Relaxed structures from a DFT study of the bcc W(110) / 28.2 O atoms per nm² / bcc W(110) junction

They can include metastable forms and reference structures, such as a clean host or a free molecule. Learned potentials proposed many of the starting structures, and made any amorphous part.

The stack (O16W80), relaxed in r2SCAN under constraints:
96
Lattice="7.7624 0 0 2.5875 7.3185 0 0 0 37" pbc="T T F"
W 3.881 0 6.5
W 1.294 0.915 6.5
W 6.469 1.83 6.5
W 3.881 2.744 6.5
W 1.294 3.659 6.5
W 6.469 4.574 6.5
W 3.881 5.489 6.5
W 9.056 6.404 6.5
W 0 0 8.741
W 5.175 0.915 8.741
W 2.587 1.83 8.741
W 7.762 2.744 8.741
W 5.175 3.659 8.741
W 2.587 4.574 8.741
W 7.762 5.489 8.741
W 5.175 6.404 8.741
W 1.298 0.907 10.982
W 6.473 1.822 10.982
W 3.885 2.737 10.982
W 1.298 3.652 10.982
W 6.473 4.566 10.982
W 3.885 5.481 10.982
W 9.06 6.396 10.982
W 6.473 7.311 10.982
W 5.197 0.883 13.238
W 2.61 1.798 13.238
W 7.785 2.712 13.238
W 5.197 3.627 13.238
W 2.61 4.542 13.238
W 7.785 5.457 13.238
W 5.197 6.372 13.238
W 2.61 7.286 13.238
W 1.361 0.814 15.479
W 6.536 1.729 15.479
W 3.948 2.644 15.479
W 1.361 3.559 15.478
W 6.536 4.474 15.479
W 3.948 5.388 15.479
W 9.123 6.303 15.479
W 6.536 7.218 15.479
O 7.466 0.412 16.663
O 4.879 1.327 16.662
O 2.291 2.242 16.663
O 7.467 3.157 16.663
O 4.879 4.072 16.663
O 2.291 4.987 16.663
O 7.467 5.901 16.663
O 4.879 6.816 16.663
O 3.615 0.37 19.326
O 1.028 1.285 19.326
O 6.203 2.2 19.326
O 3.615 3.115 19.326
O 8.79 4.03 19.326
O 6.203 4.944 19.326
O 3.615 5.859 19.326
O 8.79 6.774 19.326
W 5.272 0.772 20.51
W 2.685 1.687 20.51
W 7.859 2.602 20.51
W 5.272 3.517 20.51
W 2.685 4.432 20.51
W 7.859 5.346 20.51
W 5.272 6.261 20.51
W 2.685 7.176 20.51
W 1.346 0.841 22.751
W 6.521 1.756 22.751
W 3.934 2.671 22.751
W 1.346 3.586 22.751
W 6.521 4.5 22.751
W 3.934 5.415 22.751
W 9.109 6.33 22.751
W 6.521 7.245 22.751
W 5.209 0.866 25.006
W 2.622 1.78 25.006
W 7.797 2.695 25.006
W 5.209 3.61 25.006
W 2.622 4.525 25.006
W 7.797 5.44 25.006
W 5.209 6.354 25.006
W 2.622 7.269 25.006
W 1.324 0.873 27.247
W 6.499 1.788 27.247
W 3.912 2.703 27.247
W 1.324 3.618 27.247
W 6.499 4.532 27.247
W 3.912 5.447 27.247
W 9.087 6.362 27.247
W 6.499 7.277 27.247
W 5.205 0.873 29.488
W 2.618 1.788 29.488
W 7.793 2.703 29.488
W 5.205 3.618 29.488
W 2.618 4.532 29.488
W 7.793 5.447 29.488
W 5.205 6.362 29.488
W 2.618 7.277 29.488

The stack (O16W81), relaxed in r2SCAN under constraints:
97
Lattice="7.7624 0 0 2.5875 7.3185 0 0 0 37" pbc="T T F"
W 3.881 0 6.5
W 1.294 0.915 6.5
W 6.469 1.83 6.5
W 3.881 2.744 6.5
W 1.294 3.659 6.5
W 6.469 4.574 6.5
W 3.881 5.489 6.5
W 9.056 6.404 6.5
W 0 0 8.741
W 5.175 0.915 8.741
W 2.587 1.83 8.741
W 7.762 2.744 8.741
W 5.175 3.659 8.741
W 2.587 4.574 8.741
W 7.762 5.489 8.741
W 5.175 6.404 8.741
W 1.296 0.913 10.985
W 6.469 1.822 10.982
W 3.881 2.742 10.985
W 1.299 3.65 10.98
W 6.476 4.567 10.978
W 3.887 5.486 10.981
W 9.06 6.394 10.978
W 6.471 7.314 10.983
W 5.199 0.885 13.221
W 2.609 1.798 13.242
W 7.782 2.716 13.248
W 5.194 3.629 13.231
W 2.607 4.545 13.247
W 7.791 5.447 13.235
W 5.194 6.37 13.221
W 2.609 7.289 13.231
W 6.557 7.188 15.426
W 1.347 0.768 15.46
W 6.555 1.704 15.462
W 3.999 2.643 15.459
W 1.382 3.529 15.519
W 6.546 4.466 15.479
W 3.967 5.363 15.462
W 9.133 6.294 15.479
O 7.482 5.883 16.648
O 7.47 0.412 16.67
O 7.475 3.138 16.658
O 4.883 4.071 16.668
O 2.309 4.974 16.658
O 4.686 1.289 16.849
O 4.982 6.986 16.849
O 2.284 2.256 16.892
W 3.113 1.083 18.223
O 6.667 7.032 19.147
O 1.376 0.656 19.232
O 4.093 2.581 19.233
O 6.602 1.633 19.398
O 1.419 3.478 19.393
O 6.607 4.391 19.408
O 4.018 5.294 19.398
O 9.18 6.211 19.407
W 2.381 2.117 20.513
W 7.524 5.824 20.547
W 7.504 0.33 20.6
W 4.978 1.288 20.599
W 7.543 3.082 20.6
W 4.948 4.012 20.6
W 2.339 4.891 20.6
W 4.885 6.71 20.6
W 3.695 0.256 22.82
W 1.108 1.169 22.824
W 6.285 2.081 22.835
W 3.698 3 22.824
W 8.871 3.916 22.83
W 6.286 4.831 22.824
W 3.699 5.742 22.836
W 8.868 6.657 22.823
W 7.595 0.233 25.082
W 5.005 1.143 25.078
W 2.419 2.061 25.077
W 7.593 2.979 25.085
W 5.005 3.889 25.082
W 2.417 4.808 25.085
W 7.593 5.721 25.081
W 5.01 6.636 25.078
W 3.715 0.227 27.32
W 1.128 1.142 27.32
W 6.303 2.057 27.32
W 3.715 2.971 27.32
W 8.89 3.886 27.32
W 6.303 4.801 27.32
W 3.715 5.716 27.32
W 8.89 6.631 27.32
W 7.596 0.227 29.561
W 5.009 1.142 29.561
W 2.422 2.057 29.561
W 7.596 2.971 29.561
W 5.009 3.886 29.561
W 2.422 4.801 29.561
W 7.596 5.716 29.561
W 5.009 6.631 29.561

The stack (O16W81), relaxed in r2SCAN under constraints:
97
Lattice="7.7624 0 0 2.5875 7.3185 0 0 0 37" pbc="T T F"
W 3.881 0 6.5
W 1.294 0.915 6.5
W 6.469 1.83 6.5
W 3.881 2.744 6.5
W 1.294 3.659 6.5
W 6.469 4.574 6.5
W 3.881 5.489 6.5
W 9.056 6.404 6.5
W 0 0 8.741
W 5.175 0.915 8.741
W 2.587 1.83 8.741
W 7.762 2.744 8.741
W 5.175 3.659 8.741
W 2.587 4.574 8.741
W 7.762 5.489 8.741
W 5.175 6.404 8.741
W 1.296 0.909 10.984
W 6.472 1.824 10.98
W 3.883 2.739 10.984
W 1.298 3.647 10.977
W 6.475 4.567 10.984
W 3.88 5.482 10.979
W 9.058 6.394 10.986
W 6.467 7.316 10.98
W 5.202 0.895 13.22
W 5.194 3.627 13.232
W 2.613 4.541 13.249
W 7.787 5.452 13.215
W 5.184 6.374 13.216
W 2.609 7.299 13.237
W 2.609 1.799 13.256
W 7.785 2.709 13.253
W 3.936 5.346 15.438
W 6.562 7.17 15.354
W 6.563 1.711 15.473
W 3.962 2.616 15.52
W 1.353 3.556 15.488
W 6.517 4.459 15.462
W 9.146 6.309 15.46
W 1.384 0.788 15.551
O 7.469 0.417 16.693
O 2.29 2.268 16.683
O 7.452 3.16 16.663
O 4.862 4.089 16.673
O 2.295 4.995 16.652
O 7.439 5.968 16.819
O 4.725 1.251 16.884
O 5.092 7.058 16.955
W 6.608 7.209 18.181
O 5.551 0.083 19.441
O 3.177 1.121 19.545
O 5.928 5.847 19.463
O 8.31 2.084 19.7
O 5.736 3.001 19.677
O 3.149 3.924 19.7
O 8.321 4.822 19.676
O 3.142 6.658 19.673
W 6.642 4.463 20.831
W 9.225 6.29 20.822
W 1.459 0.771 20.899
W 6.655 1.727 20.9
W 4.084 2.625 20.898
W 1.482 3.521 20.869
W 4.038 5.365 20.898
W 6.629 7.228 21.007
W 5.424 0.708 23.142
W 2.818 1.628 23.143
W 7.994 2.539 23.108
W 5.416 3.451 23.125
W 2.823 4.372 23.107
W 7.998 5.281 23.103
W 5.406 6.185 23.141
W 2.822 7.104 23.122
W 1.546 0.687 25.374
W 6.724 1.599 25.379
W 4.13 2.513 25.374
W 1.543 3.433 25.381
W 6.722 4.341 25.375
W 4.132 5.256 25.379
W 9.309 6.171 25.375
W 6.725 7.083 25.379
W 5.429 0.68 27.617
W 2.841 1.595 27.617
W 8.016 2.509 27.617
W 5.429 3.424 27.617
W 2.841 4.339 27.617
W 8.016 5.254 27.617
W 5.429 6.169 27.617
W 2.841 7.084 27.617
W 1.548 0.68 29.858
W 6.723 1.595 29.858
W 4.135 2.509 29.858
W 1.548 3.424 29.858
W 6.723 4.339 29.858
W 4.135 5.254 29.858
W 9.31 6.169 29.858
W 6.723 7.084 29.858

The stack (O16W84), relaxed in r2SCAN under constraints:
100
Lattice="7.7624 0 0 2.5875 7.3185 0 0 0 37" pbc="T T F"
W 3.881 0 6.5
W 1.294 0.915 6.5
W 6.469 1.83 6.5
W 3.881 2.744 6.5
W 1.294 3.659 6.5
W 6.469 4.574 6.5
W 3.881 5.489 6.5
W 9.056 6.404 6.5
W 0 0 8.741
W 5.175 0.915 8.741
W 2.587 1.83 8.741
W 7.762 2.744 8.741
W 5.175 3.659 8.741
W 2.587 4.574 8.741
W 7.762 5.489 8.741
W 5.175 6.404 8.741
W 3.882 0 10.988
W 1.291 0.914 10.987
W 6.464 1.828 10.981
W 3.882 2.747 10.987
W 9.055 3.66 10.985
W 6.471 4.574 10.99
W 3.884 5.493 10.981
W 9.054 6.402 10.989
W 5.143 0.899 13.221
W 2.573 1.849 13.227
W 7.76 2.738 13.203
W 5.187 3.666 13.209
W 2.595 4.575 13.204
W 5.202 6.427 13.221
W 10.336 7.309 13.21
W 7.777 5.467 13.26
W 6.353 1.745 15.377
W 3.999 5.572 15.376
W 3.829 0.073 15.471
W 1.18 0.931 15.474
W 3.903 2.858 15.475
W 1.319 3.625 15.507
W 6.523 4.504 15.521
W 9.102 6.326 15.522
O 6.019 1.452 17.44
O 4.386 5.786 17.441
W 7.413 2.571 17.537
W 2.867 4.846 17.537
O 0.914 0.994 17.604
W 2.712 1.653 17.577
O 3.932 3.129 17.603
O 3.78 0.142 17.71
O 1.455 3.43 17.729
O 6.52 4.314 17.705
W 7.426 5.964 17.661
O 9.283 6.268 17.707
O 2.559 1.871 19.786
O 7.639 2.753 19.798
O 2.62 4.693 19.798
O 7.692 5.588 19.785
O 7.704 0.081 19.978
O 5.115 0.997 19.978
O 5.118 3.742 19.978
O 5.118 6.488 19.978
W 0.852 1.534 21.125
W 3.445 3.368 21.126
W 8.624 4.271 21.073
W 3.448 0.612 21.151
W 6.031 2.44 21.174
W 6.04 5.179 21.167
W 3.452 6.105 21.174
W 8.629 7.01 21.167
W 7.397 0.525 23.388
W 4.802 1.438 23.391
W 2.214 2.355 23.369
W 7.4 3.267 23.372
W 4.799 4.177 23.388
W 2.213 5.088 23.372
W 7.395 6.006 23.378
W 4.805 6.928 23.391
W 3.529 0.496 25.637
W 0.943 1.411 25.634
W 6.12 2.324 25.637
W 3.528 3.239 25.634
W 8.705 4.153 25.63
W 6.12 5.068 25.636
W 3.528 5.981 25.637
W 8.704 6.895 25.636
W 7.415 0.488 27.875
W 4.827 1.403 27.875
W 2.24 2.318 27.875
W 7.415 3.232 27.875
W 4.827 4.147 27.875
W 2.24 5.062 27.875
W 7.415 5.977 27.875
W 4.827 6.892 27.875
W 3.533 0.488 30.116
W 0.946 1.403 30.116
W 6.121 2.318 30.116
W 3.533 3.232 30.116
W 8.708 4.147 30.116
W 6.121 5.062 30.116
W 3.533 5.977 30.116
W 8.708 6.892 30.116

The stack (O16W80), relaxed in r2SCAN under constraints:
96
Lattice="7.7624 0 0 2.5875 7.3185 0 0 0 37" pbc="T T F"
W 3.881 0 6.5
W 1.294 0.915 6.5
W 6.469 1.83 6.5
W 3.881 2.744 6.5
W 1.294 3.659 6.5
W 6.469 4.574 6.5
W 3.881 5.489 6.5
W 9.056 6.404 6.5
W 0 0 8.741
W 5.175 0.915 8.741
W 2.587 1.83 8.741
W 7.762 2.744 8.741
W 5.175 3.659 8.741
W 2.587 4.574 8.741
W 7.762 5.489 8.741
W 5.175 6.404 8.741
W 1.3 0.912 10.981
W 6.473 1.82 10.979
W 3.883 2.741 10.982
W 1.295 3.658 10.985
W 6.468 4.566 10.981
W 3.882 5.487 10.985
W 9.061 6.395 10.979
W 6.476 7.311 10.979
W 5.202 0.877 13.234
W 2.607 1.798 13.222
W 7.784 2.717 13.231
W 5.199 3.63 13.222
W 2.611 4.541 13.243
W 5.195 6.374 13.229
W 2.61 7.29 13.249
W 7.781 5.458 13.251
W 3.971 2.612 15.439
W 1.374 0.788 15.452
W 6.541 1.73 15.483
W 1.362 3.521 15.477
W 6.554 4.45 15.458
W 3.984 5.376 15.472
W 9.131 6.289 15.497
W 6.536 7.218 15.483
O 7.483 0.401 16.65
O 4.896 1.307 16.658
O 7.472 3.161 16.672
O 7.472 5.884 16.651
O 4.875 6.819 16.667
O 2.284 5.008 16.797
O 2.459 2.472 16.891
O 4.631 4.004 16.878
W 3.092 3.865 18.317
O 1.483 3.547 19.189
O 3.935 5.279 19.183
O 1.447 0.737 19.409
O 6.555 1.606 19.397
O 3.941 2.666 19.439
O 6.589 4.372 19.41
O 6.654 7.165 19.395
O 9.26 6.117 19.456
W 5.696 0.183 20.572
W 3.089 1.101 20.648
W 8.243 1.984 20.609
W 5.697 2.947 20.649
W 8.275 4.708 20.572
W 5.735 5.699 20.606
W 3.156 6.577 20.569
W 1.774 0.245 22.818
W 6.955 1.14 22.813
W 4.353 2.082 22.832
W 1.784 2.996 22.775
W 6.946 3.902 22.819
W 4.35 4.81 22.776
W 9.546 5.718 22.792
W 6.962 6.634 22.812
W 8.237 2.096 25.042
W 3.054 3.922 25.045
W 5.635 5.745 25.042
W 5.642 0.26 25.066
W 3.058 1.174 25.061
W 5.642 3.002 25.061
W 8.23 4.833 25.054
W 3.057 6.664 25.055
W 1.759 0.264 27.296
W 6.934 1.179 27.296
W 4.346 2.093 27.296
W 1.759 3.008 27.296
W 6.934 3.923 27.296
W 4.346 4.838 27.296
W 9.521 5.753 27.296
W 6.934 6.667 27.296
W 5.64 0.264 29.537
W 3.053 1.179 29.537
W 8.228 2.093 29.537
W 5.64 3.008 29.537
W 3.053 3.923 29.537
W 8.228 4.838 29.537
W 5.64 5.753 29.537
W 3.053 6.667 29.537

The stack (O16W82), relaxed in r2SCAN under constraints:
98
Lattice="7.7624 0 0 2.5875 7.3185 0 0 0 37" pbc="T T F"
W 3.881 0 6.5
W 1.294 0.915 6.5
W 6.469 1.83 6.5
W 3.881 2.744 6.5
W 1.294 3.659 6.5
W 6.469 4.574 6.5
W 3.881 5.489 6.5
W 9.056 6.404 6.5
W 0 0 8.741
W 5.175 0.915 8.741
W 2.587 1.83 8.741
W 7.762 2.744 8.741
W 5.175 3.659 8.741
W 2.587 4.574 8.741
W 7.762 5.489 8.741
W 5.175 6.404 8.741
W 1.29 0.915 10.985
W 6.47 1.82 10.99
W 3.88 2.74 10.985
W 1.292 3.652 10.983
W 6.472 4.56 10.974
W 3.878 5.487 10.984
W 9.053 6.399 10.983
W 6.468 7.311 10.983
W 5.193 0.909 13.236
W 2.609 1.817 13.224
W 5.204 3.635 13.227
W 2.588 4.54 13.235
W 7.785 5.47 13.239
W 5.199 6.379 13.199
W 2.598 7.301 13.226
W 7.781 2.731 13.27
W 1.309 0.755 15.371
W 3.879 5.366 15.406
W 9.05 6.308 15.428
W 6.474 7.24 15.444
W 6.574 1.762 15.517
W 3.966 2.671 15.455
W 6.527 4.521 15.487
W 1.377 3.503 15.57
O 4.879 4.112 16.63
O 7.451 3.218 16.705
O 7.441 5.959 16.656
O 4.834 1.425 16.83
O 2.328 5.205 16.835
O 7.509 0.574 16.873
O 2.603 0.084 17.12
O 2.531 2.652 17.112
W 3.447 6.59 17.843
W 3.355 1.533 18.376
O 1.612 0.72 19.099
O 4.272 5.47 19.106
O 4.469 0.23 19.346
O 4.475 2.918 19.384
O 9.731 6.698 19.389
O 7.114 4.904 19.514
O 7.124 2.163 19.563
O 1.923 4.01 19.589
W 5.426 4.619 20.649
W 8.038 3.601 20.731
W 7.991 6.36 20.702
W 2.906 0.049 20.847
W 0.329 0.882 20.775
W 5.515 1.815 20.79
W 2.923 2.757 20.813
W 2.837 5.451 20.763
W 6.784 5.391 22.949
W 4.205 0.822 22.993
W 1.604 1.744 23.02
W 6.78 2.652 22.979
W 4.215 3.582 22.984
W 1.599 4.487 22.992
W 4.194 6.305 22.994
W 9.372 7.214 22.983
W 0.334 0.811 25.235
W 5.512 1.723 25.236
W 2.924 2.635 25.234
W 8.092 3.563 25.245
W 5.511 4.47 25.235
W 2.922 5.382 25.234
W 8.095 6.303 25.229
W 5.512 7.208 25.233
W 4.215 0.804 27.478
W 1.628 1.719 27.478
W 6.802 2.633 27.478
W 4.215 3.548 27.478
W 1.628 4.463 27.478
W 6.802 5.378 27.478
W 4.215 6.293 27.478
W 9.39 7.207 27.478
W 0.334 0.804 29.719
W 5.509 1.719 29.719
W 2.921 2.633 29.719
W 8.096 3.548 29.719
W 5.509 4.463 29.719
W 2.921 5.378 29.719
W 8.096 6.293 29.719
W 5.509 7.207 29.719

The stack (O16W80), relaxed in r2SCAN under constraints:
96
Lattice="7.7624 0 0 2.5875 7.3185 0 0 0 37" pbc="T T F"
W 3.881 0 6.5
W 1.294 0.915 6.5
W 6.469 1.83 6.5
W 3.881 2.744 6.5
W 1.294 3.659 6.5
W 6.469 4.574 6.5
W 3.881 5.489 6.5
W 9.056 6.404 6.5
W 0 0 8.741
W 5.175 0.915 8.741
W 2.587 1.83 8.741
W 7.762 2.744 8.741
W 5.175 3.659 8.741
W 2.587 4.574 8.741
W 7.762 5.489 8.741
W 5.175 6.404 8.741
W 1.3 0.912 10.981
W 6.473 1.819 10.979
W 3.883 2.741 10.982
W 1.295 3.658 10.985
W 6.468 4.566 10.981
W 3.882 5.487 10.984
W 9.061 6.395 10.979
W 6.476 7.311 10.979
W 5.201 0.877 13.234
W 2.606 1.797 13.222
W 7.783 2.717 13.23
W 5.198 3.63 13.222
W 2.61 4.54 13.243
W 5.194 6.374 13.229
W 2.61 7.29 13.249
W 7.781 5.458 13.25
W 3.971 2.612 15.439
W 1.374 0.788 15.453
W 6.541 1.73 15.483
W 1.363 3.521 15.477
W 6.555 4.451 15.456
W 3.984 5.375 15.473
W 9.132 6.289 15.497
W 6.536 7.217 15.483
O 7.483 0.401 16.65
O 4.897 1.306 16.658
O 7.471 3.162 16.671
O 7.473 5.883 16.651
O 4.875 6.817 16.668
O 2.282 5.007 16.798
O 2.455 2.468 16.889
O 4.624 4.001 16.881
W 3.09 3.864 18.318
O 1.48 3.543 19.188
O 3.933 5.277 19.185
O 1.447 0.735 19.409
O 6.554 1.604 19.396
O 3.939 2.665 19.44
O 6.588 4.37 19.409
O 6.654 7.163 19.395
O 9.259 6.116 19.456
W 5.696 0.181 20.572
W 3.088 1.099 20.648
W 8.244 1.983 20.608
W 5.697 2.945 20.649
W 8.274 4.706 20.571
W 5.735 5.697 20.607
W 3.156 6.575 20.57
W 1.774 0.243 22.819
W 6.955 1.138 22.813
W 4.352 2.08 22.832
W 1.784 2.994 22.776
W 6.946 3.9 22.818
W 4.35 4.808 22.776
W 9.546 5.716 22.792
W 6.962 6.632 22.812
W 8.237 2.094 25.042
W 3.053 3.92 25.045
W 5.634 5.743 25.041
W 5.642 0.259 25.066
W 3.057 1.172 25.061
W 5.642 3 25.061
W 8.229 4.831 25.054
W 3.056 6.663 25.055
W 1.759 0.262 27.296
W 6.934 1.177 27.296
W 4.346 2.091 27.296
W 1.759 3.006 27.296
W 6.934 3.921 27.296
W 4.346 4.836 27.296
W 9.521 5.751 27.296
W 6.934 6.665 27.296
W 5.64 0.262 29.537
W 3.052 1.177 29.537
W 8.227 2.091 29.537
W 5.64 3.006 29.537
W 3.052 3.921 29.537
W 8.227 4.836 29.537
W 5.64 5.751 29.537
W 3.052 6.665 29.537

The stack (O16W81), relaxed in r2SCAN under constraints:
97
Lattice="7.7624 0 0 2.5875 7.3185 0 0 0 37" pbc="T T F"
W 3.881 0 6.5
W 1.294 0.915 6.5
W 6.469 1.83 6.5
W 3.881 2.744 6.5
W 1.294 3.659 6.5
W 6.469 4.574 6.5
W 3.881 5.489 6.5
W 9.056 6.404 6.5
W 0 0 8.741
W 5.175 0.915 8.741
W 2.587 1.83 8.741
W 7.762 2.744 8.741
W 5.175 3.659 8.741
W 2.587 4.574 8.741
W 7.762 5.489 8.741
W 5.175 6.404 8.741
W 1.293 0.911 10.983
W 6.473 1.825 10.981
W 3.887 2.739 10.976
W 1.299 3.657 10.979
W 6.473 4.568 10.976
W 3.884 5.486 10.984
W 9.061 6.403 10.984
W 6.47 7.314 10.979
W 5.198 0.891 13.238
W 2.604 1.807 13.226
W 7.78 2.717 13.238
W 5.195 3.633 13.231
W 2.606 4.548 13.238
W 7.781 5.468 13.226
W 5.196 6.38 13.237
W 2.609 7.292 13.242
W 1.419 0.84 15.462
W 6.541 1.727 15.514
W 3.965 2.66 15.462
W 1.355 3.539 15.462
W 6.522 4.468 15.461
W 9.088 6.261 15.463
W 6.562 7.22 15.462
W 3.922 5.434 15.55
O 4.885 1.339 16.654
O 2.286 2.257 16.664
O 7.459 3.159 16.654
O 4.885 4.072 16.67
O 7.463 5.917 16.664
O 2.212 4.974 16.832
O 4.93 6.895 16.83
O 7.396 0.52 16.916
W 3.194 6.474 17.838
O 1.325 0.575 19.211
O 4.025 5.307 19.171
O 9.384 6.277 19.218
O 6.592 1.687 19.416
O 4.004 2.596 19.407
O 1.431 3.497 19.397
O 6.6 4.431 19.406
O 6.605 7.157 19.394
W 4.931 4.04 20.545
W 7.519 0.381 20.637
W 4.943 1.275 20.585
W 2.346 2.206 20.603
W 7.53 3.103 20.585
W 2.314 4.925 20.607
W 7.522 5.866 20.601
W 4.966 6.802 20.604
W 3.704 0.28 22.833
W 1.119 1.2 22.843
W 6.284 2.122 22.829
W 3.705 3.025 22.817
W 8.881 3.941 22.834
W 6.293 4.854 22.816
W 3.704 5.772 22.823
W 8.876 6.685 22.843
W 7.604 0.258 25.082
W 5.015 1.178 25.086
W 2.426 2.086 25.083
W 7.6 3.005 25.087
W 5.014 3.922 25.085
W 2.432 4.83 25.08
W 7.607 5.75 25.083
W 5.018 6.659 25.08
W 3.726 0.255 27.324
W 1.138 1.17 27.324
W 6.313 2.085 27.324
W 3.726 2.999 27.324
W 8.901 3.914 27.324
W 6.313 4.829 27.324
W 3.726 5.744 27.324
W 8.901 6.659 27.324
W 7.607 0.255 29.565
W 5.019 1.17 29.565
W 2.432 2.085 29.565
W 7.607 2.999 29.565
W 5.019 3.914 29.565
W 2.432 4.829 29.565
W 7.607 5.744 29.565
W 5.019 6.659 29.565

The stack (O16W81), relaxed in r2SCAN under constraints:
97
Lattice="7.7624 0 0 2.5875 7.3185 0 0 0 37" pbc="T T F"
W 3.881 0 6.5
W 1.294 0.915 6.5
W 6.469 1.83 6.5
W 3.881 2.744 6.5
W 1.294 3.659 6.5
W 6.469 4.574 6.5
W 3.881 5.489 6.5
W 9.056 6.404 6.5
W 0 0 8.741
W 5.175 0.915 8.741
W 2.587 1.83 8.741
W 7.762 2.744 8.741
W 5.175 3.659 8.741
W 2.587 4.574 8.741
W 7.762 5.489 8.741
W 5.175 6.404 8.741
W 1.298 0.91 10.987
W 6.477 1.828 10.98
W 3.883 2.742 10.982
W 1.303 3.652 10.978
W 6.476 4.568 10.985
W 3.882 5.488 10.984
W 9.06 6.395 10.985
W 6.467 7.316 10.978
W 5.202 0.906 13.189
W 5.174 3.646 13.227
W 7.783 5.451 13.214
W 5.174 6.372 13.229
W 2.596 1.799 13.252
W 7.781 2.705 13.255
W 2.599 4.535 13.251
W 2.609 7.283 13.251
W 6.623 7.253 15.318
W 6.552 1.751 15.413
W 6.479 4.483 15.448
W 3.918 2.63 15.519
W 1.331 3.571 15.499
W 3.933 5.382 15.505
W 9.156 6.323 15.46
W 1.386 0.754 15.598
O 7.431 3.175 16.631
O 7.39 0.466 16.665
O 2.255 2.261 16.715
O 4.856 4.058 16.681
O 2.236 4.984 16.673
O 4.589 1.24 16.9
O 7.279 5.963 16.85
O 4.434 6.714 17.187
W 6.115 7.188 17.885
O 5.121 0.006 19.298
O 5.519 5.736 19.345
O 2.786 1.026 19.351
O 7.988 1.894 19.528
O 5.393 2.825 19.504
O 2.821 3.739 19.523
O 7.995 4.636 19.525
O 2.798 6.493 19.52
W 7.061 0.465 20.725
W 4.5 1.389 20.702
W 1.89 2.308 20.673
W 7.053 3.223 20.698
W 4.483 4.123 20.713
W 1.877 5.06 20.699
W 7.071 5.946 20.745
W 4.457 6.851 20.716
W 3.12 0.553 22.935
W 0.529 1.47 22.929
W 5.702 2.385 22.948
W 3.12 3.3 22.93
W 8.299 4.204 22.947
W 3.119 6.043 22.949
W 5.704 5.125 22.957
W 8.295 6.959 22.958
W 6.98 0.578 25.198
W 4.393 1.498 25.196
W 1.81 2.406 25.2
W 6.987 3.322 25.201
W 4.398 4.241 25.199
W 9.571 5.15 25.201
W 6.982 6.071 25.197
W 4.394 6.988 25.195
W 3.098 0.585 27.439
W 8.273 1.5 27.439
W 5.686 2.415 27.439
W 3.098 3.33 27.439
W 8.273 4.245 27.439
W 5.686 5.159 27.439
W 3.098 6.074 27.439
W 8.273 6.989 27.439
W 6.979 0.585 29.68
W 4.392 1.5 29.68
W 1.804 2.415 29.68
W 6.979 3.33 29.68
W 4.392 4.245 29.68
W 9.567 5.159 29.68
W 6.979 6.074 29.68
W 4.392 6.989 29.68

The stack (O16W83), relaxed in r2SCAN under constraints:
99
Lattice="7.7624 0 0 2.5875 7.3185 0 0 0 37" pbc="T T F"
W 3.881 0 6.5
W 1.294 0.915 6.5
W 6.469 1.83 6.5
W 3.881 2.744 6.5
W 1.294 3.659 6.5
W 6.469 4.574 6.5
W 3.881 5.489 6.5
W 9.056 6.404 6.5
W 0 0 8.741
W 5.175 0.915 8.741
W 2.587 1.83 8.741
W 7.762 2.744 8.741
W 5.175 3.659 8.741
W 2.587 4.574 8.741
W 7.762 5.489 8.741
W 5.175 6.404 8.741
W 3.881 0 10.983
W 1.294 0.916 10.988
W 6.466 1.827 10.981
W 3.88 2.744 10.989
W 9.055 3.661 10.987
W 6.468 4.572 10.987
W 3.884 5.491 10.981
W 9.058 6.404 10.987
W 0.01 0.006 13.214
W 5.159 0.901 13.209
W 2.579 1.843 13.231
W 7.752 2.741 13.205
W 5.166 3.652 13.214
W 2.594 4.584 13.205
W 7.768 5.479 13.226
W 5.193 6.413 13.208
W 6.396 1.766 15.414
W 3.964 5.535 15.413
W 3.863 0.023 15.481
W 1.285 0.948 15.515
W 3.853 2.764 15.515
W 9.049 3.667 15.473
W 6.468 4.52 15.49
W 9.106 6.387 15.49
O 6.074 1.6 17.427
O 4.23 5.785 17.426
O 1.17 1.028 17.534
O 3.814 2.898 17.534
O 6.474 7.311 17.534
W 7.705 2.367 17.575
O 6.464 4.254 17.554
W 2.963 4.504 17.574
W 7.508 5.849 17.59
O 9.36 6.301 17.554
O 8.886 3.9 17.657
O 7.752 2.643 19.78
O 2.687 4.55 19.78
O 7.771 5.476 19.764
O 5.192 0.89 19.969
O 2.602 1.81 19.955
O 5.192 3.63 19.956
O 5.193 6.38 19.969
O 2.61 7.293 19.956
W 3.531 0.495 21.145
W 0.937 1.407 21.119
W 3.537 3.245 21.119
W 8.697 4.17 21.068
W 6.128 5.066 21.139
W 8.707 6.889 21.139
W 6.107 2.325 21.151
W 3.535 5.996 21.151
W 7.47 0.414 23.375
W 4.881 1.329 23.376
W 2.289 2.247 23.363
W 7.476 3.159 23.357
W 4.879 4.071 23.374
W 2.289 4.98 23.358
W 7.472 5.897 23.365
W 4.88 6.817 23.376
W 3.606 0.387 25.626
W 1.017 1.301 25.623
W 6.195 2.216 25.625
W 3.606 3.132 25.623
W 8.781 4.045 25.617
W 6.197 4.96 25.623
W 3.605 5.873 25.624
W 8.78 6.786 25.623
W 7.49 0.38 27.863
W 4.903 1.294 27.863
W 2.315 2.209 27.863
W 7.49 3.124 27.863
W 4.903 4.039 27.863
W 2.315 4.954 27.863
W 7.49 5.868 27.863
W 4.903 6.783 27.863
W 3.609 0.38 30.104
W 1.022 1.294 30.104
W 6.197 2.209 30.104
W 3.609 3.124 30.104
W 8.784 4.039 30.104
W 6.197 4.954 30.104
W 3.609 5.868 30.104
W 8.784 6.783 30.104
